Relaxed structures: BaTiO3/K0.5Ag0.5TaO3 on SrTiO3(001)

Each layer is strained to the substrate's lattice, and an alloy is one ordered cell. In a superlattice, the layers' middles were held while the interfaces relaxed.

A superlattice of the two layers (Ag6Ba11K7O72Ta13Ti11), relaxed in r2SCAN:
120
Lattice="5.524 0 0 0 5.524 0 0 0 48.2987" pbc="T T T"
O 4.16 1.367 0.016
O 1.371 4.161 0.017
O 4.154 4.166 0.06
O 2.754 2.75 1.971
O 0.009 0.007 2.125
Ba 2.76 0 2.057
Ba 5.523 2.761 2.052
Ti 0 0.003 4.004
O 1.39 1.387 4.081
O 4.136 1.387 4.076
Ti 2.76 2.763 4.142
O 1.39 4.132 4.075
O 4.135 4.133 4.069
Ba 2.762 0 6.105
Ba 0 2.762 6.104
O 2.763 2.763 6.085
O 5.523 5.522 6.15
Ti 0 0 8.124
O 1.381 1.381 8.124
O 4.143 1.381 8.124
Ti 2.762 2.762 8.124
O 1.381 4.143 8.124
O 4.143 4.143 8.124
O 0 0 10.155
Ba 2.762 0 10.155
Ba 0 2.762 10.155
O 2.762 2.762 10.155
Ti 0 0 12.186
O 1.381 1.381 12.186
O 4.143 1.381 12.186
Ti 2.762 2.762 12.186
O 1.381 4.143 12.186
O 4.143 4.143 12.186
O 0 0 14.217
Ba 2.762 0 14.217
Ba 0 2.762 14.217
O 2.762 2.762 14.217
O 1.381 1.388 16.237
O 4.145 1.387 16.238
Ti 2.76 2.752 16.239
O 1.381 4.153 16.238
O 4.145 4.153 16.239
Ti 5.523 5.514 16.218
Ba 2.761 0.009 18.281
Ba 0 2.769 18.255
O 2.76 2.756 18.259
O 0.002 5.521 18.278
Ti 5.523 0.06 20.252
O 1.369 1.35 20.291
O 4.158 1.355 20.282
Ti 2.765 2.826 20.277
O 1.377 4.094 20.278
O 4.143 4.099 20.269
K 2.758 0.011 22.221
Ba 0.002 2.764 22.221
O 2.781 2.777 22.356
O 5.504 5.498 22.364
O 4.068 1.295 24.32
O 1.303 1.46 24.302
Ta 2.763 2.753 24.339
O 1.47 4.218 24.32
Ta 0.007 5.521 24.329
O 4.256 4.028 24.434
O 2.675 2.705 26.349
K 2.778 5.507 26.328
O 0.056 0.087 26.351
Ag 0.015 2.744 26.38
O 4.275 4.01 28.206
O 4.015 1.247 28.341
Ta 2.765 2.763 28.338
O 1.514 4.269 28.341
Ta 5.522 5.521 28.333
O 1.259 1.503 28.486
K 2.742 0.02 30.331
O 2.896 2.842 30.338
Ag 5.511 2.776 30.332
O 5.443 5.39 30.338
O 1.26 1.502 32.148
Ta 0 0 32.324
O 4.018 1.256 32.325
Ta 2.762 2.762 32.324
O 1.506 4.268 32.324
O 4.264 4.022 32.501
O 0.089 0.143 34.321
Ag 0.015 2.747 34.321
O 2.619 2.673 34.321
K 2.783 5.503 34.321
O 4.264 4.022 36.142
Ta 0 0 36.318
O 4.018 1.256 36.318
Ta 2.762 2.762 36.318
O 1.506 4.268 36.318
O 1.26 1.502 36.494
K 2.741 0.021 38.315
Ag 5.509 2.777 38.315
O 2.905 2.851 38.315
O 5.435 5.381 38.315
O 1.262 1.5 40.137
Ta 5.522 0 40.293
O 4.02 1.256 40.305
Ta 2.763 2.765 40.3
O 1.506 4.267 40.304
O 4.267 4.02 40.478
O 0.08 0.132 42.293
O 2.63 2.683 42.293
Ag 0.013 2.754 42.302
K 2.783 5.504 42.293
O 4.27 4.018 44.154
Ta 0.006 0.006 44.268
O 4.002 1.247 44.29
Ta 2.761 2.759 44.281
O 1.512 4.283 44.292
O 1.237 1.524 44.427
K 2.748 0.011 46.317
O 2.846 2.813 46.271
O 5.474 5.445 46.277
Ag 5.522 2.761 46.354
Ti 5.508 5.512 48.125
O 1.365 1.373 48.269
Ta 2.759 2.764 48.252
